Relaxed structures from a DFT study of OH adsorbed on Al/Ni-terminated NiAl(110) precovered with 10.7 O per nm²

They can include metastable forms and reference structures, such as a clean host or a free molecule. Learned potentials proposed many of the starting structures, and made any amorphous part.

A slab (Al32HNi32O11), relaxed in rev-vdW-DF2 with the first 32 atoms held:
76
Lattice="9.9787 0 0 -3.3262 9.408 0 0 0 22.5" pbc="T T F"
Ni 0 0 6
Al 2.495 0 6
Ni 4.989 0 6
Al 7.484 0 6
Al -0.832 2.352 6
Ni 1.663 2.352 6
Al 4.158 2.352 6
Ni 6.652 2.352 6
Ni -1.663 4.704 6
Al 0.832 4.704 6
Ni 3.326 4.704 6
Al 5.821 4.704 6
Al -2.495 7.056 6
Ni 0 7.056 6
Al 2.495 7.056 6
Ni 4.989 7.056 6
Al 0.832 1.176 8.037
Ni 3.326 1.176 8.037
Al 5.821 1.176 8.037
Ni 8.316 1.176 8.037
Ni 0 3.528 8.037
Al 2.495 3.528 8.037
Ni 4.989 3.528 8.037
Al 7.484 3.528 8.037
Al -0.832 5.88 8.037
Ni 1.663 5.88 8.037
Al 4.158 5.88 8.037
Ni 6.653 5.88 8.037
Ni -1.663 8.232 8.037
Al 0.832 8.232 8.037
Ni 3.326 8.232 8.037
Al 5.821 8.232 8.037
Al 9.105 2.292 9.926
Al 2.541 7.121 9.906
Al 7.495 0.015 9.957
Ni 4.961 0.062 10.074
Ni 1.681 2.336 10.129
Al 4.13 2.371 10.1
Ni 6.591 2.381 10.111
Al 0.81 4.673 10.079
Ni 3.299 4.674 10.098
Al 5.804 4.71 10.066
Ni 8.295 4.715 10.129
Al -2.467 7.035 10.101
Ni -0.018 7.021 10.098
Ni 5.058 7.05 10.074
Ni -3.278 9.359 10.112
Al -0.82 9.394 10.066
Ni 8.254 1.088 11.825
Ni -0.197 3.248 11.792
Ni 1.887 6.196 11.763
Ni 3.358 8.277 11.795
Ni 3.287 1.157 11.962
Ni 4.901 3.634 11.959
Ni 6.648 5.835 11.963
Ni -1.532 8.184 11.959
Al 5.821 1.149 12.414
Al 5.797 8.222 12.414
Al 2.322 3.694 12.613
Al -0.617 5.772 12.613
O 0.84 4.715 12.854
Al 0.55 1.308 13.128
Al 7.704 3.306 13.129
O 4.547 0.33 13.338
O 2.085 2.092 13.329
O 6.098 2.686 13.283
O 7.931 5.014 13.329
Al 3.761 6.276 13.332
O 5.448 6.748 13.338
Al 1.338 7.989 13.332
O -2.825 8.996 13.283
O 3.684 4.518 13.362
O -0.293 7.331 13.363
O 9.049 2.212 13.569
O 2.564 7.153 14.526
H 2.494 7.054 15.494

A slab (Al32HNi32O11), relaxed in rev-vdW-DF2 with the first 32 atoms held:
76
Lattice="9.9787 0 0 -3.3262 9.408 0 0 0 22.5" pbc="T T F"
Ni 0 0 6
Al 2.495 0 6
Ni 4.989 0 6
Al 7.484 0 6
Al -0.832 2.352 6
Ni 1.663 2.352 6
Al 4.158 2.352 6
Ni 6.652 2.352 6
Ni -1.663 4.704 6
Al 0.832 4.704 6
Ni 3.326 4.704 6
Al 5.821 4.704 6
Al -2.495 7.056 6
Ni 0 7.056 6
Al 2.495 7.056 6
Ni 4.989 7.056 6
Al 0.832 1.176 8.037
Ni 3.326 1.176 8.037
Al 5.821 1.176 8.037
Ni 8.316 1.176 8.037
Ni 0 3.528 8.037
Al 2.495 3.528 8.037
Ni 4.989 3.528 8.037
Al 7.484 3.528 8.037
Al -0.832 5.88 8.037
Ni 1.663 5.88 8.037
Al 4.158 5.88 8.037
Ni 6.653 5.88 8.037
Ni -1.663 8.232 8.037
Al 0.832 8.232 8.037
Ni 3.326 8.232 8.037
Al 5.821 8.232 8.037
Al 9.092 2.299 9.928
Al 2.536 7.117 9.922
Al 2.488 0.001 10.028
Al 4.155 9.405 9.976
Ni 4.958 0.039 10.093
Al 4.127 2.377 10.057
Ni 6.584 2.375 10.112
Ni -1.668 4.722 10.14
Al 0.825 4.716 10.071
Ni 3.325 4.703 10.122
Al 5.817 4.703 10.055
Al -2.472 7.041 10.076
Ni 5.047 7.034 10.115
Ni -0.022 7.062 10.129
Ni -3.296 9.363 10.115
Ni 1.67 2.359 10.221
Ni 8.235 1.117 11.827
Ni -0.153 3.263 11.782
Ni 1.842 6.148 11.78
Ni 3.341 8.31 11.826
Ni 3.215 1.21 11.889
Ni 4.894 3.601 11.932
Ni 6.691 5.817 11.931
Ni -1.578 8.239 11.922
Al 5.775 1.191 12.374
Al 5.827 8.241 12.389
Al 2.289 3.667 12.547
Al -0.646 5.746 12.616
O 0.831 4.718 12.893
Al 0.497 1.347 13.062
Al 7.683 3.289 13.147
Al 1.12 8.124 13.115
Al 3.903 6.122 13.174
O 4.408 0.451 13.29
O 6.07 2.683 13.303
O 7.913 4.993 13.349
O 5.513 6.741 13.297
O -0.407 7.338 13.342
O -2.822 9.04 13.289
O 3.673 4.411 13.377
O 8.986 2.173 13.602
O 2.6 7.258 13.61
O 1.973 2.197 13.716
H 2.584 1.935 14.432

A slab (Al32HNi32O11), relaxed in rev-vdW-DF2 with the first 32 atoms held:
76
Lattice="9.9787 0 0 -3.3262 9.408 0 0 0 22.5" pbc="T T F"
Ni 0 0 6
Al 2.495 0 6
Ni 4.989 0 6
Al 7.484 0 6
Al -0.832 2.352 6
Ni 1.663 2.352 6
Al 4.158 2.352 6
Ni 6.652 2.352 6
Ni -1.663 4.704 6
Al 0.832 4.704 6
Ni 3.326 4.704 6
Al 5.821 4.704 6
Al -2.495 7.056 6
Ni 0 7.056 6
Al 2.495 7.056 6
Ni 4.989 7.056 6
Al 0.832 1.176 8.037
Ni 3.326 1.176 8.037
Al 5.821 1.176 8.037
Ni 8.316 1.176 8.037
Ni 0 3.528 8.037
Al 2.495 3.528 8.037
Ni 4.989 3.528 8.037
Al 7.484 3.528 8.037
Al -0.832 5.88 8.037
Ni 1.663 5.88 8.037
Al 4.158 5.88 8.037
Ni 6.653 5.88 8.037
Ni -1.663 8.232 8.037
Al 0.832 8.232 8.037
Ni 3.326 8.232 8.037
Al 5.821 8.232 8.037
Al 0.861 4.756 9.919
Al 4.11 9.352 9.927
Al 2.495 7.046 9.972
Al -2.489 7.061 10.037
Ni 0.013 0.012 10.137
Al 2.471 0.019 10.071
Ni 4.935 0.017 10.114
Ni 1.664 2.33 10.132
Al 4.161 2.349 10.056
Al -0.826 2.371 10.072
Ni 6.642 2.385 10.122
Ni 3.364 4.661 10.099
Al 5.831 4.697 10.06
Ni 8.299 4.703 10.129
Ni -0.043 7.103 10.112
Ni 5.061 7.042 10.229
Ni 8.115 0.999 11.747
Ni 0.18 3.799 11.793
Ni 1.685 5.92 11.813
Ni 3.286 8.13 11.826
Ni 3.266 1.253 11.931
Ni 5.046 3.477 11.938
Ni 6.745 5.846 11.91
Ni -1.755 8.249 11.921
Al 4.153 5.851 12.303
Al 0.817 8.235 12.378
Al 0.624 1.327 12.645
Al 7.678 3.402 12.631
O -0.825 2.383 12.937
Al 5.499 8.367 12.91
Al 6.049 0.945 13.145
Al -0.537 5.745 13.14
Al 2.275 3.787 13.179
O 4.443 0.329 13.288
O 3.884 4.417 13.334
O -0.499 7.464 13.3
O -2.959 9.114 13.311
O 2.051 2.078 13.364
O 6.261 2.651 13.377
O 7.873 5.011 13.369
O 5.425 6.651 13.519
O 4.048 9.236 13.532
O 0.945 4.882 13.625
H 5.733 6.241 14.352

A slab (Al32HNi32O11), relaxed in rev-vdW-DF2 with the first 32 atoms held:
76
Lattice="9.9787 0 0 -3.3262 9.408 0 0 0 22.5" pbc="T T F"
Ni 0 0 6
Al 2.495 0 6
Ni 4.989 0 6
Al 7.484 0 6
Al -0.832 2.352 6
Ni 1.663 2.352 6
Al 4.158 2.352 6
Ni 6.652 2.352 6
Ni -1.663 4.704 6
Al 0.832 4.704 6
Ni 3.326 4.704 6
Al 5.821 4.704 6
Al -2.495 7.056 6
Ni 0 7.056 6
Al 2.495 7.056 6
Ni 4.989 7.056 6
Al 0.832 1.176 8.037
Ni 3.326 1.176 8.037
Al 5.821 1.176 8.037
Ni 8.316 1.176 8.037
Ni 0 3.528 8.037
Al 2.495 3.528 8.037
Ni 4.989 3.528 8.037
Al 7.484 3.528 8.037
Al -0.832 5.88 8.037
Ni 1.663 5.88 8.037
Al 4.158 5.88 8.037
Ni 6.653 5.88 8.037
Ni -1.663 8.232 8.037
Al 0.832 8.232 8.037
Ni 3.326 8.232 8.037
Al 5.821 8.232 8.037
Al 7.509 0.023 9.999
Al -0.827 2.349 9.993
Al 0.818 4.673 9.998
Al 5.828 4.699 10.016
Al 2.497 7.054 10.036
Al -0.827 9.404 10.031
Ni 4.965 0.014 10.106
Ni 1.691 2.321 10.108
Al 4.159 2.35 10.072
Ni 6.627 2.367 10.05
Ni 3.366 4.688 10.104
Ni 8.293 4.722 10.051
Ni 5.017 7.024 10.104
Al -2.493 7.055 10.072
Ni -0.022 7.074 10.106
Ni -3.288 9.392 10.108
Ni 1.596 5.761 11.814
Ni 3.415 8.333 11.814
Ni 3.31 1.133 11.915
Ni 8.319 1.195 11.861
Ni -0.016 3.518 11.861
Ni 5.084 3.537 11.898
Ni 6.675 5.788 11.899
Ni -1.628 8.261 11.915
Al 5.879 1.14 12.413
Al 2.464 3.534 12.398
Al -0.78 5.834 12.415
Al 5.805 8.259 12.399
Al 3.912 6.054 12.981
Al 1.121 8.026 13.052
Al 0.587 1.35 13.199
O 6.293 2.645 13.202
O 3.811 4.339 13.243
O 7.917 4.945 13.206
O 5.495 6.721 13.243
O 4.556 0.334 13.285
O 2.16 2.044 13.32
O -0.46 7.351 13.285
O -2.87 9.043 13.32
O 9.142 2.357 13.409
O 2.522 7.036 13.465
Al 7.717 3.361 13.985
O 7.817 3.283 15.689
H 7.194 3.707 16.291

A slab (Al32Ni32O10), relaxed in rev-vdW-DF2 with the first 32 atoms held:
74
Lattice="9.9787 0 0 -3.3262 9.408 0 0 0 22.5" pbc="T T F"
Ni 0 0 6
Al 2.495 0 6
Ni 4.989 0 6
Al 7.484 0 6
Al -0.832 2.352 6
Ni 1.663 2.352 6
Al 4.158 2.352 6
Ni 6.652 2.352 6
Ni -1.663 4.704 6
Al 0.832 4.704 6
Ni 3.326 4.704 6
Al 5.821 4.704 6
Al -2.495 7.056 6
Ni 0 7.056 6
Al 2.495 7.056 6
Ni 4.989 7.056 6
Al 0.832 1.176 8.037
Ni 3.326 1.176 8.037
Al 5.821 1.176 8.037
Ni 8.316 1.176 8.037
Ni 0 3.528 8.037
Al 2.495 3.528 8.037
Ni 4.989 3.528 8.037
Al 7.484 3.528 8.037
Al -0.832 5.88 8.037
Ni 1.663 5.88 8.037
Al 4.158 5.88 8.037
Ni 6.653 5.88 8.037
Ni -1.663 8.232 8.037
Al 0.832 8.232 8.037
Ni 3.326 8.232 8.037
Al 5.821 8.232 8.037
Al 9.11 2.298 9.931
Al 2.528 7.103 9.93
Al 2.475 0.017 10.049
Al 4.135 2.369 10.048
Al 5.844 4.691 10.049
Al -2.471 7.04 10.048
Al 4.156 9.405 9.983
Ni 4.935 0.037 10.094
Ni 1.677 2.377 10.127
Ni 6.593 2.353 10.116
Ni -1.644 4.725 10.127
Al 0.833 4.706 10.096
Ni 3.341 4.691 10.126
Ni 5.043 7.017 10.094
Ni -0.017 7.065 10.126
Ni -3.305 9.352 10.116
Ni 8.268 1.108 11.835
Ni -0.192 3.256 11.808
Ni 1.893 6.205 11.845
Ni 3.35 8.265 11.849
Ni 3.222 1.257 11.912
Ni 5 3.529 11.91
Ni 6.764 5.808 11.912
Ni -1.664 8.242 11.91
Al 5.876 1.156 12.45
Al 5.785 8.276 12.45
Al 4.156 5.963 12.498
Al 0.912 8.257 12.498
Al 2.299 3.691 12.651
Al -0.612 5.749 12.651
O 0.86 4.744 12.926
O 4.46 0.427 13.226
Al 0.553 1.322 13.23
Al 7.716 3.314 13.23
O 3.789 4.41 13.238
O 5.569 6.698 13.226
O -0.43 7.393 13.239
O 2.079 2.11 13.388
O 6.131 2.659 13.357
O 7.949 5.015 13.389
O -2.862 9.018 13.357
O 9.068 2.238 13.611
